Relaxed structures: amorphous SiO2/HfO2 with an oxide layer of 75% Ag and 25% La

Each slab has the added oxide between SiO2 below and HfO2 above. Learned potentials melted, quenched and relaxed it. DFT then relaxed only its middle, for up to 12 steps.

A slab (Ag6Hf24La2O102Si24), relaxed in r2SCAN:
158
Lattice="10.5 0 0 0 10.5 0 0 0 29" pbc="T T F"
O 7.506 3.908 5.201
O 5.923 6.235 5.391
O 10.264 2.8 5.479
Si 8.931 3.667 5.987
O 4.933 3.802 6.034
Si 6.281 4.722 5.962
O 3.517 6.931 6.02
O 5.306 8.948 6.033
O 1.143 0.468 6.109
O 2.437 2.69 6.115
O 4.754 1.205 6.327
O 9.44 5.187 6.297
Si 5.055 7.336 6.256
Si 0.943 2.064 6.394
O 1.452 8.335 6.515
Si 3.985 2.627 6.663
O 1.377 5.684 6.84
Si 2.263 7.018 7.023
Si 4.836 10.209 6.991
Si 1.723 9.815 7.094
O 8.547 2.899 7.37
O 3.308 9.922 7.419
O 6.855 5.044 7.452
Si 10.419 5.594 7.518
O 5.298 7.05 7.844
O 0.447 2.175 7.964
O 3.798 2.827 8.268
O 10.167 6.987 8.295
O 5.816 10.239 8.297
Si 6.586 6.3 8.436
Si 9.658 3 8.549
O 7.691 7.498 8.501
O 1.031 9.946 8.515
O 2.628 7.058 8.603
O 10.247 4.505 8.701
O 8.789 0.423 9.194
O 6.427 1.968 9.383
Si 9.075 7.463 9.367
Si 4.794 2.297 9.549
Si 10.3 10.209 9.622
Si 5.117 9.977 9.775
O 4.209 0.825 10.027
O 6.519 5.79 9.969
O 4.323 8.625 10.022
O 9.665 8.767 10.048
Si 7.431 0.806 10.071
O 9.479 2.708 10.103
Si 3.251 7.373 10.067
O 4.004 5.974 10.297
O 8.928 6.387 10.609
O 6.515 10.037 10.597
O 4.647 3.419 10.67
O 0.459 0.433 10.87
Ag 1.582 2.3 10.918
Si 7.578 5.619 11.173
Ag 0.675 5.784 11.163
O 2.18 7.689 11.228
O 2.24 4.261 11.336
Si 3.786 4.688 11.254
O 7.79 4.061 11.389
O 7.844 1.402 11.527
Si 8.706 2.756 11.527
O 4.47 5.166 12.636
O 7.24 6.187 12.645
O 9.591 2.802 12.844
Ag 0.911 0.483 12.956
Ag 2.809 8.17 13.161
O 6.702 3.824 14.127
Si 7.361 5.348 14.072
O 3.285 3.257 14.17
Ag 5.515 9.052 14.167
Hf 4.667 4.582 14.488
O 8.895 5.198 14.504
O 1.801 1.27 14.787
Hf 9.458 3.251 14.795
O 0.788 3.776 14.836
O 6.268 6.13 15.016
O 4.777 0.524 15.119
Si 2.079 2.845 15.111
O 9.398 1.109 15.243
O 3.244 8.519 15.245
O 3.699 6.043 15.499
O 0.837 9.515 15.73
Hf 2.982 10.432 15.758
La 6.464 1.79 15.998
La 1.492 7.162 16.248
Si 9.993 10.372 16.151
O 5.081 3.611 16.342
O 6.307 8.445 16.345
O 8.849 9.17 16.268
O 2.329 2.99 16.69
O 8.521 3.352 16.655
Hf 5.209 6.803 16.663
Si 7.551 9.008 17.233
O 3.318 0.187 17.647
O 10.275 0.43 17.646
O 0.263 5.176 17.591
O 7.132 0.01 17.703
O 6.404 5.532 17.746
O 3.498 5.425 17.92
Hf 5.039 3.97 18.287
Hf 1.843 4.098 18.287
O 6.114 2.341 18.41
Hf 9.208 3.999 18.377
O 1.981 7.685 18.393
O 7.836 7.997 18.483
O 5.019 7.529 18.701
O 0.4 2.934 18.988
O 3.446 2.897 19.104
Hf 3.419 0.939 19.433
O 8.563 2.331 19.401
Hf 7.034 0.951 19.516
Hf 10.27 1.058 19.485
Hf 6.798 6.572 19.471
Hf 3.299 6.696 19.505
Ag 10.464 7.477 19.526
O 8.397 5.292 19.753
O 5.173 0.141 20.02
O 1.624 0.233 20.002
O 1.89 5.268 20.001
O 5.17 5.26 20.016
O 8.698 10.367 20.053
O 3.4 6.525 21.637
O 6.898 6.529 21.636
O 10.404 6.525 21.64
O 3.401 1.277 21.653
O 6.902 1.281 21.653
O 10.402 1.276 21.654
O 3.401 3.995 21.838
O 6.903 4 21.84
O 10.405 3.995 21.836
O 10.401 9.25 21.844
O 3.401 9.25 21.844
O 6.903 9.254 21.848
Hf 1.653 5.112 22.119
Hf 5.151 5.111 22.119
Hf 8.655 5.111 22.117
Hf 1.651 10.364 22.136
Hf 5.151 10.364 22.135
Hf 8.653 10.365 22.137
Hf 3.402 2.527 23.235
Hf 6.903 2.529 23.235
Hf 10.404 2.529 23.235
Hf 3.4 7.771 23.226
Hf 6.901 7.772 23.226
Hf 10.401 7.773 23.227
O 1.655 1.23 23.612
O 5.153 1.23 23.611
O 8.653 1.232 23.612
O 8.655 3.674 23.65
O 1.655 6.476 23.596
O 5.15 6.474 23.594
O 8.65 6.477 23.59
O 1.652 3.674 23.654
O 5.151 3.672 23.651
O 1.649 8.917 23.657
O 5.15 8.916 23.655
O 8.652 8.918 23.659

A slab (Ag6Hf24La2O102Si24), relaxed in r2SCAN:
158
Lattice="10.5 0 0 0 10.5 0 0 0 29" pbc="T T F"
O 0.204 5.249 5.348
O 2.096 7.242 5.481
O 9.776 2.42 5.602
O 7.091 1.838 5.748
O 10 7.893 5.703
O 7.37 8.236 5.686
O 4.869 7.239 5.817
O 8.949 10.359 5.812
Si 0.604 6.722 5.968
Si 8.625 1.405 6.234
Si 10.411 3.842 6.185
Si 3.409 7.758 6.326
Si 8.78 8.806 6.285
O 4.255 3.054 6.353
O 3.461 9.398 6.35
Si 6.324 7.329 6.538
Si 5.748 2.313 6.636
O 7.015 5.874 6.728
O 1.421 3.504 6.767
O 9.135 4.276 7.097
O 5.224 0.851 7.157
O 2.651 1.291 7.344
Si 2.862 2.906 7.274
Si 3.783 0.12 7.381
O 6.499 3.457 7.508
Si 7.624 4.631 7.552
O 0.657 6.54 7.586
O 3.221 7.095 7.804
O 8.755 1.414 7.877
O 8.639 8.682 7.933
O 6.136 8.044 8.002
Si 1.826 6.92 8.627
O 3.176 3.6 8.733
O 3.758 9.966 8.842
Si 7.291 8.768 8.892
O 7.843 4.937 9.115
O 7.026 10.352 9.14
O 1.566 8.383 9.232
Si 8.253 0.928 9.338
O 1.994 5.769 9.714
Si 2.556 9.514 9.88
O 7.757 2.311 10.039
Ag 4.715 6.854 9.986
O 9.433 0.129 10.089
Si 2.634 4.325 10.079
O 1.618 0.263 10.252
O 7.554 8.106 10.311
Si 8.052 3.879 10.371
O 1.58 3.442 10.877
O 9.566 4.02 10.907
Si 0.207 0.188 11.136
O 3.868 4.716 11.077
O 3.309 8.69 11.076
O 7.038 4.306 11.541
Si 0.205 3.215 11.723
O 10.438 1.647 11.799
Si 6.913 8.229 11.809
O 5.696 9.302 11.836
O 6.164 6.762 11.852
O 0.379 9.501 12.157
O 4.236 2.525 12.383
Si 4.194 9.107 12.425
Si 4.051 4.104 12.605
Si 6.658 5.419 12.65
O 3.551 0.019 12.847
O 7.906 8.494 12.989
O 0.334 3.76 13.245
O 5.271 4.877 13.338
Si 3.657 1.483 13.532
O 2.801 4.426 13.576
O 3.979 8.056 13.605
O 2.083 1.886 13.742
O 7.68 5.833 13.771
La 1.277 8.509 14.041
Si 1.649 3.394 14.157
O 10.245 6.963 14.238
Hf 8.576 7.969 14.803
O 4.456 1.649 14.868
Ag 6.162 0.523 15.019
Ag 7.877 4.163 15.059
O 10.003 9.412 15.108
Ag 9.172 0.903 15.472
La 4.887 6.812 15.635
O 1.476 3.544 15.718
Ag 10.298 5.448 15.704
O 7.338 9.469 15.774
O 7.576 6.857 16.177
O 7.954 2.519 16.265
O 2.797 6.969 16.275
Ag 0.952 9.952 17.061
O 0.38 1.502 17.549
O 5.499 5.394 17.503
O 5.59 8.201 17.639
Hf 1.625 3.066 17.725
O 0.523 7.888 17.674
Hf 6.942 9.854 17.688
O 5.813 1.129 17.754
O 0.362 4.853 17.757
Hf 1.852 6.376 17.973
Hf 7.293 2.633 18.104
O 7.974 4.635 18.066
Hf 7.233 6.534 18.127
O 2.931 4.588 18.184
O 8.291 0.748 18.366
O 3.123 2.021 18.368
O 8.22 8.492 18.38
O 3.409 9.902 19.113
Hf 4.601 4.937 19.207
Hf 4.507 1.081 19.281
Hf 9.974 1.28 19.321
O 3.363 6.763 19.262
Hf 9.945 8.094 19.339
Hf 9.618 4.681 19.37
Hf 4.545 8.365 19.384
O 8.656 2.866 19.621
O 5.657 3.098 19.589
O 8.687 6.448 19.602
O 0.701 3.03 19.708
O 0.698 6.445 19.825
O 5.906 6.513 19.811
O 5.968 9.919 19.779
O 0.265 9.959 19.8
O 4.717 1.238 21.449
O 9.968 1.239 21.448
O 9.967 4.738 21.445
O 4.717 8.237 21.447
O 9.966 8.244 21.447
O 4.717 4.739 21.451
O 1.996 1.243 21.642
O 7.246 1.236 21.648
O 1.996 4.742 21.644
O 7.244 4.735 21.644
O 1.995 8.244 21.639
O 7.245 8.239 21.646
Hf 0.881 2.992 21.93
Hf 6.13 2.985 21.934
Hf 0.881 6.493 21.928
Hf 6.131 6.487 21.933
Hf 0.878 9.993 21.928
Hf 6.13 9.988 21.933
Hf 3.464 1.239 23.034
Hf 8.718 1.237 23.036
Hf 3.467 4.74 23.035
Hf 8.718 4.737 23.031
Hf 3.465 8.241 23.031
Hf 8.717 8.24 23.034
O 4.761 2.988 23.407
O 10.012 2.991 23.404
O 4.763 6.492 23.407
O 10.014 6.492 23.401
O 4.755 9.988 23.401
O 10.009 9.993 23.403
O 2.32 2.992 23.459
O 7.571 2.988 23.461
O 2.321 6.493 23.454
O 7.573 6.487 23.456
O 2.314 9.992 23.458
O 7.566 9.989 23.466

A slab (Ag6Hf24La2O102Si24), relaxed in r2SCAN:
158
Lattice="10.5 0 0 0 10.5 0 0 0 29" pbc="T T F"
O 7.592 0.254 5.336
O 5.003 0.852 5.326
O 8.409 8.034 5.341
O 2.281 0.068 5.612
O 10.147 10.115 5.562
O 7.334 5.437 5.713
O 4.732 4.597 5.776
O 6.743 2.852 5.881
Si 8.635 9.6 5.863
Si 6.46 1.243 5.996
O 2.041 4.934 6.049
Si 3.574 0.929 6.124
O 3.147 2.494 6.079
O 9.927 5.965 6.146
Si 8.407 6.592 6.171
Si 6.264 4.363 6.331
Si 3.355 4.049 6.464
Si 0.918 10.482 6.51
Si 0.693 5.272 6.917
O 0.814 1.424 7.233
O 8.428 9.501 7.472
O 3.861 0.274 7.6
O 6.341 0.931 7.588
O 0.218 3.897 7.582
O 7.872 6.981 7.663
O 0.94 9.397 7.714
O 5.873 8.886 7.779
O 6.105 4.55 7.963
O 3.555 4.084 8.09
O 1.153 6.205 8.145
Si 7.405 8.448 8.168
Si 5.293 10.36 8.241
Si 0.314 2.493 8.323
O 9.287 2.164 8.716
Si 4.897 4.13 9.003
Si 1.11 9.784 9.319
O 1.513 2.636 9.445
O 4.372 2.546 9.561
O 2.362 0.282 9.712
Si 1.446 6.703 9.656
O 7.573 8.33 9.774
O 5.291 10.425 9.835
O 10.211 10.453 9.824
O 2.996 6.412 9.925
Si 2.873 1.864 10.012
O 1.235 8.298 9.955
Si 9.224 1.232 10.133
Ag 8.912 6.269 10.145
O 7.675 0.821 10.298
O 5.081 5.042 10.307
O 5.154 7.667 10.582
O 0.519 5.872 10.678
Si 4.27 6.346 10.883
Si 6.309 0.396 11.025
Si 6.602 8.125 11.09
Ag 10.376 3.939 11.275
O 9.731 1.959 11.467
O 2.985 2.024 11.617
O 5.624 1.499 11.939
O 7.198 6.891 11.93
O 6.605 9.527 11.885
O 3.872 6.272 12.419
Si 4.15 1.595 12.695
O 9.606 7.436 12.682
Ag 1.03 6.074 12.916
O 3.801 0.044 13.075
Si 8.271 6.721 13.173
O 8.354 5.129 13.426
Ag 0.448 8.88 13.412
Ag 9.604 1.169 13.627
O 4.314 2.544 13.941
Si 3.866 6.6 14.046
O 4.021 8.228 14.235
O 7.943 2.571 14.305
O 7.616 7.459 14.489
Si 3.524 9.763 14.468
O 2.416 6.112 14.578
Si 8.466 4.042 14.702
O 5.116 5.807 14.659
O 1.887 9.769 14.718
Ag 8.513 9.355 14.94
O 9.948 4.217 15.267
La 5.878 2.469 15.593
O 4.231 0.096 15.683
O 7.262 4.493 15.761
O 9.732 0.295 15.925
Hf 6.596 6.417 15.89
O 10.391 7.782 16.344
La 0.972 5.514 16.386
Hf 0.845 9.543 16.534
O 5.294 7.379 16.854
O 2.607 9.061 17.342
O 1.502 1.041 17.492
O 7.458 1.896 17.516
O 4.308 2.339 17.452
Hf 3.472 0.464 17.607
O 7.809 6.438 17.656
Hf 8.934 0.538 17.809
O 2.885 6.177 17.769
O 7.688 9.402 17.936
Hf 9.313 7.765 18.25
O 1.255 4.01 18.339
Hf 4.022 7.824 18.288
O 10.306 9.552 18.316
O 4.755 9.771 18.569
O 0.218 6.465 18.709
O 9.744 2.078 18.897
Hf 1.188 2.28 19.133
O 6.026 4.118 19.106
Hf 4.524 2.779 19.392
Hf 7.601 2.57 19.452
Hf 1.931 5.802 19.483
Hf 7.001 5.972 19.518
O 5.747 7.594 19.531
O 3.024 1.287 19.598
Hf 6.511 9.683 19.565
O 5.833 1.312 19.669
O 8.153 0.553 19.931
O 3.175 4.19 20.029
O 8.35 4.376 20.012
O 2.972 7.489 19.992
O 8.339 7.594 19.997
O 1.768 2.483 21.611
O 7.016 2.486 21.622
O 1.765 5.987 21.615
O 7.012 5.989 21.628
O 1.763 9.478 21.611
O 7.011 9.482 21.624
O 4.296 2.482 21.812
O 9.543 2.484 21.816
O 4.295 5.982 21.809
O 9.541 5.984 21.816
O 4.292 9.48 21.817
O 9.539 9.479 21.82
Hf 3.183 0.731 22.094
Hf 8.431 0.732 22.106
Hf 3.181 4.231 22.094
Hf 8.429 4.232 22.108
Hf 3.178 7.73 22.097
Hf 8.425 7.732 22.11
Hf 0.521 2.48 23.199
Hf 5.766 2.481 23.206
Hf 0.516 5.981 23.202
Hf 5.76 5.981 23.209
Hf 0.519 9.478 23.201
Hf 5.764 9.48 23.209
O 1.814 0.728 23.565
O 4.619 0.733 23.628
O 7.061 0.733 23.577
O 9.874 0.732 23.628
O 1.814 4.227 23.568
O 4.618 4.234 23.625
O 7.061 4.229 23.583
O 9.873 4.234 23.63
O 1.814 7.733 23.575
O 4.617 7.728 23.628
O 7.061 7.736 23.588
O 9.872 7.729 23.632

A slab (Ag6Hf24La2O102Si24), relaxed in r2SCAN:
158
Lattice="10.5 0 0 0 10.5 0 0 0 29" pbc="T T F"
O 1.678 7.81 5.268
O 2.26 10.498 5.5
O 1.025 2.388 5.71
O 9.948 6.637 5.733
O 1.518 5.007 5.765
O 4.038 8.484 5.92
O 7.526 5.428 6.038
Si 1.042 6.544 6.049
Si 2.509 8.99 6.026
Si 2.102 1.363 6.375
O 3.497 2.172 6.365
O 5.747 3.474 6.44
O 5.216 6.1 6.4
O 5.687 0.768 6.525
Si 0.705 3.779 6.485
O 9.637 4.157 6.458
Si 9.001 5.64 6.587
Si 6.244 4.941 6.886
Si 4.938 7.596 6.928
Si 4.978 2.168 6.98
O 6.199 8.6 7.2
O 1.365 6.654 7.648
O 2.074 9.091 7.578
Si 6.011 10.142 7.667
O 1.629 1.094 7.924
O 0.963 3.523 8.087
O 8.922 6.267 8.079
O 7.383 0.137 8.334
O 4.189 7.248 8.296
O 9.574 1.588 8.383
O 6.573 4.87 8.493
O 4.911 2.234 8.623
Si 1.471 7.997 8.573
Si 0.591 2.062 8.727
O 4.709 10.22 8.692
O 10.448 8.305 9
Si 8.236 1.189 9.202
O 7.363 2.533 9.381
Si 9.457 7.069 9.408
Si 4.755 0.999 9.702
Si 3.71 6.806 9.74
Si 7.045 4.044 9.796
O 2.363 7.713 9.925
O 3.53 5.218 10.093
O 10.464 6.046 10.196
O 0.634 1.969 10.339
O 8.427 4.517 10.435
O 8.36 7.544 10.51
O 8.569 0.501 10.614
O 3.435 1.105 10.575
O 5.951 0.743 10.764
O 5.906 4.306 10.923
O 4.813 6.974 10.964
Si 9.638 5.151 11.265
Si 4.673 5.275 11.322
Si 7.272 0.233 11.57
Si 0.621 2.513 11.87
O 0.123 4.042 11.852
O 7.152 9.186 11.916
Si 2.966 1.069 12.132
Si 8.073 7.682 12.198
O 2.177 2.491 12.317
O 9.098 6.091 12.448
Ag 2.259 8.012 12.414
O 2.096 10.252 12.391
Ag 4.979 8.564 12.69
O 7.503 1.213 12.806
O 4.29 5.064 12.834
Ag 0.107 9.691 12.912
O 10.377 1.715 13.069
O 6.824 7.027 13.051
O 4.162 1.232 13.166
O 9.066 8.364 13.376
Ag 2.472 4.707 13.717
Ag 6.474 4.912 14.066
Si 7.53 1.873 14.27
O 8.3 3.333 14.317
O 5.417 9.927 14.501
Si 4.841 0.955 14.593
O 0.625 4.226 14.625
La 10.211 6.459 14.596
O 6.01 2.108 14.674
Ag 3.43 7.221 14.792
Hf 10.09 2.643 14.914
O 8.452 0.978 15.27
La 6.791 8.143 15.279
O 5.274 6.373 15.633
O 1.609 6.703 15.821
O 4.081 1.224 15.97
O 8.458 6.633 15.961
O 9.99 2.367 16.895
O 6.812 9.726 17.25
O 9.93 9.866 17.203
O 3.278 4.435 17.307
O 3.644 9.526 17.294
Hf 8.594 0.85 17.422
O 6.838 4.484 17.398
O 6.737 1.729 17.487
O 10.295 5.083 17.547
Hf 5.041 5.606 17.482
Hf 5.046 0.462 17.577
Hf 1.76 5.896 17.637
Hf 8.357 5.895 17.834
O 6.464 7 18.052
O 3.616 6.821 18.265
O 1.245 7.615 18.501
O 1.503 2.269 18.82
Hf 10.344 3.359 18.832
O 4.714 1.968 18.903
Hf 6.769 3.157 18.941
O 8.793 7.559 18.852
Hf 3.091 8.68 18.904
Hf 10.327 8.985 18.889
O 8.669 2.167 19.046
Hf 3.167 3.259 19.007
Hf 6.98 8.692 18.99
O 5.087 4.553 19.381
O 8.461 4.633 19.445
O 1.59 4.751 19.431
O 5.107 9.674 19.386
O 8.489 10.061 19.394
O 1.553 9.937 19.465
O 3.292 3.487 21.08
O 6.794 3.487 21.081
O 10.294 3.488 21.083
O 3.293 8.737 21.069
O 6.791 8.739 21.069
O 10.294 8.742 21.067
O 3.292 0.763 21.263
O 6.793 0.763 21.267
O 10.293 0.768 21.265
O 3.293 6.011 21.274
O 6.794 6.011 21.273
O 10.294 6.014 21.263
Hf 5.042 10.147 21.549
Hf 8.543 10.15 21.55
Hf 1.542 4.896 21.564
Hf 5.043 4.897 21.565
Hf 8.544 4.896 21.565
Hf 1.542 10.148 21.551
Hf 10.294 7.484 22.65
Hf 3.293 2.229 22.659
Hf 6.793 2.229 22.661
Hf 10.293 2.23 22.663
Hf 3.293 7.485 22.656
Hf 6.794 7.486 22.655
O 1.544 3.522 23.036
O 5.042 3.522 23.034
O 8.542 3.522 23.037
O 1.542 8.775 23.021
O 5.041 8.776 23.023
O 8.54 8.775 23.019
O 1.543 1.08 23.082
O 5.041 1.08 23.079
O 8.543 1.08 23.083
O 1.538 6.335 23.085
O 5.044 6.335 23.088
O 8.547 6.336 23.085

A slab (Ag6Hf24La2O102Si24), relaxed in r2SCAN:
158
Lattice="10.5 0 0 0 10.5 0 0 0 29" pbc="T T F"
O 0.426 2.668 5.304
O 3.056 2.138 5.426
O 5.72 2.302 5.369
O 8.345 2.953 5.456
O 6.562 4.777 5.934
Si 6.883 3.196 6.064
Si 4.426 1.811 6.217
Si 9.728 3.36 6.164
Si 1.737 2.535 6.26
O 10.031 4.957 6.289
O 4.343 6.039 6.259
O 3.531 8.483 6.337
O 1.696 6.511 6.438
O 4.562 0.267 6.593
Si 3.181 6.99 6.839
O 1.871 3.975 7.028
Si 5.746 5.693 6.983
Si 0.891 5.282 7.129
O 1.403 1.349 7.336
O 6.633 6.939 7.471
Si 4.098 9.515 7.46
O 4.299 2.592 7.64
O 6.863 2.815 7.659
O 9.836 2.84 7.719
O 9.449 0.381 8.193
Si 0.095 1.511 8.291
O 5.412 4.876 8.345
O 5.341 8.984 8.349
Si 5.512 3.273 8.459
O 3.284 7.019 8.473
O 7.892 8.933 8.521
O 2.936 9.624 8.611
O 0.522 5.616 8.668
Si 6.588 8.017 8.675
Si 8.658 10.104 9.329
Si 2.644 8.232 9.396
O 1.059 7.966 9.574
O 0.454 1.594 9.875
O 5.505 2.944 10.011
Si 0.458 6.508 9.979
O 7.591 0.585 10.077
O 6.521 7.413 10.215
O 9.799 9.769 10.454
O 9.437 6.509 10.556
O 3.385 8.133 10.801
Ag 5.167 5.554 10.932
O 5.62 9.586 11.03
Si 0.152 0.526 11.098
O 1.463 5.872 11.085
O 3.781 1.362 11.223
Si 6.736 0.198 11.406
Si 4.973 2.43 11.458
O 1.583 0.044 11.69
Si 6.517 8.271 11.76
O 6.218 1.575 12.095
Si 8.938 6.301 12.103
O 9.815 1.097 12.329
O 4.561 3.738 12.317
O 7.504 9.593 12.343
Si 2.908 0.648 12.412
Ag 9.106 2.996 12.412
Si 3.644 8.225 12.378
O 7.655 7.216 12.488
O 8.315 4.883 12.565
O 5.176 7.659 12.637
Si 1.41 6.121 12.698
O 10.336 6.58 12.956
O 3.576 9.738 12.993
O 2.493 7.295 13.068
O 1.79 4.703 13.393
O 2.854 1.735 13.584
Ag 9.382 10.046 13.835
Hf 3.507 3.639 14.195
Ag 0.028 4.3 14.571
La 6.949 5.096 14.641
O 5.432 3.349 14.903
O 3.741 5.508 14.935
Ag 4.675 9.365 15.189
O 6.562 0.017 15.338
O 8.654 3.799 15.347
O 0.706 6.649 15.59
O 8.963 9.1 15.825
O 2.986 2.866 16.079
Hf 2.631 6.32 16.304
O 3.068 8.299 16.313
Si 7.898 10.276 16.282
O 8.521 1.276 16.496
La 5.439 1.768 16.524
O 7.76 6.458 16.5
Hf 9.739 7.325 16.726
Ag 5.784 7.628 16.864
Hf 9.254 3.095 17.111
Si 2.227 3.116 17.501
O 1.821 4.714 17.537
O 9.763 5.256 17.575
O 4.229 5.962 17.616
O 0.725 2.418 17.69
O 7.241 9.836 17.695
O 3.946 0.081 17.757
O 7.492 3.904 17.844
O 0.611 10.079 17.832
Hf 2.425 9.18 18.03
O 1.012 7.322 18.09
O 8.857 7.624 18.649
O 3.168 2.565 18.686
Hf 7.773 5.877 18.659
O 5.806 2.005 18.904
O 9.082 2.226 19.098
Hf 0.656 5.672 19.112
Hf 0.235 0.804 19.243
O 3.406 8.03 19.24
O 6.329 7.31 19.263
Hf 4.157 0.956 19.521
Hf 4.312 6.366 19.497
Hf 7.492 9.037 19.474
Hf 7.291 2.996 19.644
O 2.23 0.124 19.86
O 6.178 4.833 19.898
O 9.253 5.135 19.971
O 2.467 5.402 19.98
O 5.822 10.176 20.027
O 9.253 10.169 19.96
O 0.616 3.531 21.617
O 4.118 3.531 21.614
O 7.625 3.529 21.617
O 0.615 8.783 21.606
O 4.117 8.784 21.607
O 7.621 8.778 21.609
O 0.615 0.81 21.801
O 4.12 0.809 21.803
O 7.619 0.806 21.798
O 0.614 6.057 21.809
O 4.115 6.056 21.81
O 7.618 6.056 21.809
Hf 2.363 4.942 22.099
Hf 5.866 4.944 22.101
Hf 9.366 4.939 22.104
Hf 2.365 10.195 22.087
Hf 5.867 10.193 22.09
Hf 9.367 10.189 22.087
Hf 0.615 2.274 23.196
Hf 4.118 2.278 23.196
Hf 7.619 2.271 23.196
Hf 0.614 7.53 23.193
Hf 4.114 7.532 23.193
Hf 7.617 7.528 23.195
O 2.366 1.128 23.615
O 5.871 1.128 23.619
O 9.365 1.123 23.617
O 2.368 3.569 23.571
O 5.865 3.57 23.57
O 9.367 3.566 23.579
O 2.363 6.381 23.623
O 5.866 6.384 23.623
O 9.364 6.379 23.626
O 2.363 8.823 23.559
O 5.862 8.824 23.565
O 9.366 8.821 23.565

A slab (Ag6Hf24La2O102Si24), relaxed in r2SCAN:
158
Lattice="10.5 0 0 0 10.5 0 0 0 29" pbc="T T F"
O 8.34 2.939 5.241
O 9.342 5.638 5.48
O 2.795 9.296 5.671
O 4.373 0.968 5.829
O 0.444 3.66 5.839
O 0.24 7.899 5.804
Si 9.357 4.074 5.927
O 2.63 5.498 5.945
O 7.881 7.636 6.201
Si 9.432 7.019 6.348
O 5.598 9.187 6.251
O 2.979 3.093 6.446
O 5.832 3.13 6.369
Si 4.148 9.952 6.376
O 5.072 6.774 6.538
Si 1.552 8.604 6.544
Si 7.42 2.819 6.649
Si 1.805 4.212 6.571
Si 4.413 2.364 6.677
Si 6.339 7.835 6.815
Si 3.541 6.37 6.993
O 8.438 3.956 7.325
O 2.469 7.542 7.408
O 0.802 9.751 7.407
O 7.462 1.465 7.582
O 9.897 6.681 7.888
O 1.189 4.68 8.027
O 3.784 10.035 7.969
O 4.423 2.023 8.265
O 3.766 5.393 8.268
O 6.7 7.83 8.393
Si 0.62 0.262 8.646
O 9.77 1.144 8.633
O 1.883 1.278 8.647
Si 3.447 0.871 8.83
Si 0.252 5.694 8.888
Si 8.202 1.289 9.037
O 7.563 10.357 9.453
Si 4.604 5.386 9.643
Si 7.454 8.731 9.611
O 5.683 4.229 9.733
O 9.712 4.737 9.72
O 9.004 8.257 9.684
O 7.814 2.502 9.954
O 0.702 6.782 10.037
O 0.771 9.969 10.052
O 3.819 0.79 10.42
Si 6.68 3.335 10.736
O 4.251 6.385 10.742
Si 9.89 7.508 10.789
O 6.672 8.417 10.926
Si 9.161 4.819 11.269
O 5.768 2.279 11.5
O 7.605 4.36 11.537
O 9.073 6.405 11.61
Si 1.117 9.585 11.613
O 2.414 8.624 11.652
Si 4.338 1.547 11.818
O 10.36 8.522 11.966
La 4.74 8.659 11.968
O 10.208 4.085 12.208
O 3.418 2.821 12.277
Ag 2.243 6.583 12.395
O 1.059 0.223 12.7
O 4.45 0.387 12.898
Si 2.87 3.347 13.71
O 2.229 4.861 13.659
O 5.092 7.312 13.653
Ag 10.484 7.906 14.144
O 1.558 2.499 14.199
Hf 0.017 4.079 14.178
Ag 2.72 0.002 14.446
Ag 10.25 0.287 14.489
O 9.386 2.537 14.636
O 9.201 5.392 14.723
O 3.789 3.058 15.041
Si 5.517 6.86 15.116
O 5.072 5.315 15.386
O 7.08 7.057 15.574
O 7.061 3.033 15.682
Ag 8.235 9.017 15.816
Si 8.549 2.421 16.039
La 2.528 6.199 16.012
O 1.063 4.307 16.084
O 0.747 7.626 16.062
O 4.642 7.814 16.146
Hf 2.005 2.492 16.3
Hf 7.996 5.335 16.34
O 1.538 0.572 16.426
O 9.003 0.992 16.63
Hf 5.298 3.541 16.62
O 9.037 3.603 17.06
O 5.506 1.676 17.471
O 3.398 3.116 17.625
O 6.454 4.813 17.609
O 9.277 6.071 17.609
O 9.347 9.306 17.735
O 3.991 6.028 17.914
O 0.803 2.483 18.022
Hf 10.491 7.649 18.038
Hf 0.191 0.45 18.135
Hf 5.135 7.712 18.117
O 4.525 9.712 18.164
O 1.352 6.143 18.313
Hf 10.472 4.388 18.404
O 1.423 9.076 18.481
Si 5.401 0.598 18.624
O 6.921 7.917 18.758
O 6.778 0.182 19.256
Hf 2.713 2.622 19.54
Hf 8.243 9.362 19.529
O 1.779 0.799 19.563
Hf 2.951 5.733 19.586
Hf 2.935 9.685 19.556
Ag 7.278 5.208 19.681
O 9.589 0.431 19.804
O 4.296 0.947 19.847
O 1.596 4.204 19.772
O 3.904 7.747 19.856
O 9.648 7.848 19.918
O 4.143 4.172 19.999
O 9.461 4.282 19.96
O 3.01 2.488 21.622
O 8.261 2.487 21.613
O 3.011 5.987 21.624
O 8.262 5.987 21.612
O 3.01 9.489 21.623
O 8.261 9.488 21.613
O 0.288 2.484 21.813
O 5.535 2.483 21.818
O 0.289 5.985 21.811
O 5.536 5.982 21.816
O 0.287 9.483 21.814
O 5.535 9.483 21.818
Hf 4.422 0.734 22.11
Hf 9.675 0.733 22.098
Hf 4.422 4.233 22.109
Hf 9.674 4.234 22.097
Hf 4.424 7.733 22.108
Hf 9.675 7.733 22.097
Hf 1.757 2.483 23.205
Hf 7.012 2.482 23.2
Hf 1.757 5.983 23.205
Hf 7.011 5.982 23.199
Hf 1.758 9.482 23.206
Hf 7.012 9.482 23.2
O 0.611 0.733 23.626
O 3.052 0.736 23.582
O 5.865 0.732 23.631
O 8.305 0.736 23.57
O 0.61 4.234 23.627
O 3.052 4.233 23.581
O 5.864 4.233 23.63
O 8.304 4.235 23.568
O 0.61 7.732 23.627
O 3.052 7.735 23.579
O 5.864 7.732 23.631
O 8.304 7.734 23.567
